Relaxed structures from a DFT study of the aqueous cleavage of the Si-O bond of Si(OH)3-OSiH3 (a cluster model of SiO2) by water; 4 further explicit waters

They can include metastable forms and fragments. Learned potentials proposed many of the starting structures.

The reactants' complex (16 H, 9 O and 2 Si atoms, singlet), relaxed in B3LYP-D4 in a continuum of water:
27
pbc="F F F"
O -1.057 -1.681 1.16
Si -1.4 -0.512 0.071
O -1.403 0.986 0.721
O -0.313 -0.622 -1.152
O -2.91 -0.786 -0.456
Si -3.917 -1.416 -1.593
O 1.321 -1.079 2.367
O 2.582 1.472 -0.381
O 2.309 -1.233 -0.267
O 0.6 1.623 -2.284
O 1.003 1.6 1.835
H -0.214 -1.572 1.665
H -0.563 1.292 1.146
H 2.128 -1.325 0.693
H -3.272 -1.371 -2.928
H -5.159 -0.611 -1.608
H -4.239 -2.822 -1.248
H 1.277 -0.093 2.391
H 1.583 -1.366 3.255
H 3.49 1.801 -0.461
H 1.353 1.722 -1.653
H 1.412 -1.169 -0.659
H 2.641 0.48 -0.365
H -0.057 0.219 -1.625
H 0.032 2.392 -2.123
H 1.127 2.369 2.412
H 1.645 1.703 1.088

The products' complex (16 H, 9 O and 2 Si atoms, singlet), relaxed in B3LYP-D4 in a continuum of water:
27
pbc="F F F"
O -2.587 1.605 2.574
Si -1.388 0.774 1.835
O -1.797 -0.809 1.799
O -0.075 1.093 2.748
O 1.418 1.476 -0.617
Si 1.694 1.248 -2.235
O 2.053 -0.124 1.499
O -0.472 -2.178 -1.727
O 0.373 -2.201 0.888
O -2.104 -0.005 -1.734
O -1.094 1.306 0.308
H -3.478 1.579 2.194
H -1.091 -1.423 1.476
H 0.774 0.697 2.436
H 1.66 -0.194 -2.591
H 0.676 1.966 -3.042
H 3.045 1.784 -2.515
H 0.61 -3.048 1.295
H 2.971 -0.165 1.807
H -0.105 -2.211 -0.811
H 0.478 1.458 -0.287
H 0.295 -2.017 -2.297
H 1.101 -1.573 1.117
H -1.509 -0.799 -1.793
H -1.964 0.483 -2.56
H -1.533 0.831 -0.464
H 2.05 0.45 0.695

An intermediate (16 H, 9 O and 2 Si atoms, singlet), relaxed in B3LYP-D4 in a continuum of water:
27
pbc="F F F"
O -1.079 -0.53 0.667
Si 0.544 -0.763 1.131
O 1.789 0.182 0.453
O 0.709 -1.936 -0.181
O 0.329 0.45 2.395
Si -0.938 1.085 3.192
O -0.301 0.663 -2.853
O 0.978 -1.948 2.253
O 2.131 0.822 -2.114
O -1.533 1.681 -0.836
O -0.447 -1.853 -2.538
H -1.391 -1.174 0.015
H 1.956 0.974 0.985
H 1.556 -2.402 -0.193
H -1.867 0.042 3.712
H -0.424 1.854 4.357
H -1.735 2.022 2.355
H -0.443 -0.361 -2.768
H -0.841 1.098 -2.097
H 1.028 -1.597 3.153
H 2.516 1.711 -2.129
H 0.693 0.801 -2.605
H 2.045 0.58 -1.148
H -2.487 1.822 -0.944
H -1.443 0.931 -0.192
H -0.007 -1.937 -1.636
H -1.34 -2.217 -2.434

An intermediate (16 H, 9 O and 2 Si atoms, singlet), relaxed in B3LYP-D4 in a continuum of water:
27
pbc="F F F"
O -1.901 1.549 1.305
Si -0.629 0.977 0.399
O -0.907 0.293 -1.09
O -0.064 2.468 -0.24
O -1.313 -0.781 1.084
Si -2.69 -1.048 2.011
O 2.851 0.253 -0.674
O -0.129 -2.801 0.086
O 1.824 -2.08 -1.618
O 1.874 2.386 -2.182
O 0.791 0.616 1.205
H -2.069 2.499 1.233
H -0.632 0.852 -1.832
H 0.288 3.095 0.409
H -3.9 -0.566 1.315
H -2.545 -0.416 3.337
H -2.761 -2.521 2.166
H 1.446 -1.9 -2.492
H 2.613 0.974 -1.302
H 0.302 -3.334 0.772
H -0.832 -1.602 0.684
H 0.6 -2.53 -0.541
H 2.217 -1.216 -1.324
H 1.453 2.145 -3.021
H 1.129 2.468 -1.535
H 0.765 -0.164 1.779
H 2.219 0.385 0.067
